Relaxed surfaces of RaNiO3 (P63/mmc)

Miller indices refer to the conventional cell with roughly a = 5.8 Å, c = 4.8 Å. A slab's termination, or an adsorbate's site, needn't be the most stable one. Unless it was free, the lattice is the bulk crystal's, which may come from another functional.

A (11-22) slab (12 Ni, 36 O and 12 Ra atoms), relaxed in r2SCAN+U with the first 30 atoms held:
60
Lattice="7.5303 0 0 0 10.0459 0 0 0 28.0728" pbc="T T F"
Ra 1.595 1.674 11.659
Ra 5.36 3.349 11.659
O 1.595 6.461 11.659
O 5.36 8.608 11.659
O 4.401 0.719 12.453
O 0.636 4.304 12.453
Ni 6.126 0 12.584
Ni 2.361 5.023 12.584
O 4.085 5.742 12.715
O 0.32 9.327 12.715
O 6.892 1.438 13.509
O 3.127 3.585 13.509
Ra 6.892 6.697 13.509
Ra 3.127 8.372 13.509
O 2.168 5.742 14.303
O 5.933 9.327 14.303
Ni 0.127 0 14.433
Ni 3.892 5.023 14.433
O 1.852 0.719 14.564
O 5.617 4.304 14.564
Ra 4.658 1.674 15.358
Ra 0.893 3.349 15.358
O 4.658 6.461 15.358
O 0.893 8.608 15.358
O 7.464 0.719 16.152
O 3.699 4.304 16.152
Ni 1.659 0 16.283
Ni 5.424 5.023 16.283
O 7.148 5.742 16.414
O 3.383 9.327 16.414
O 2.166 8.486 8.209
Ni 3.142 9.679 8.9
O 4.839 9.181 9.084
O 3.749 1.224 9.676
Ra 3.948 6.589 10.034
Ra 0.077 8.293 9.998
O 0.083 3.435 10.085
O 6.621 5.809 10.645
O 2.854 9.204 10.596
Ni 4.607 10.024 10.731
Ni 0.677 4.902 10.78
O 6.305 0.682 10.88
O 2.526 4.302 10.881
O 2.375 1.497 17.122
Ra 6.055 8.392 17.089
O 6.181 3.575 17.205
Ra 2.293 6.748 17.176
O 5.225 5.747 17.966
O 1.464 9.409 18.008
Ni 6.914 5.01 18.147
Ni 3.162 0.291 18.189
O 4.901 0.763 18.232
O 1.157 4.274 18.348
Ra 0.119 1.597 18.926
O 0.139 6.405 19.082
Ra 4.068 3.416 19.157
O 2.694 1.129 19.662
O 6.752 4.27 19.842
Ni 0.928 5.057 19.955
O 2.511 5.278 20.411
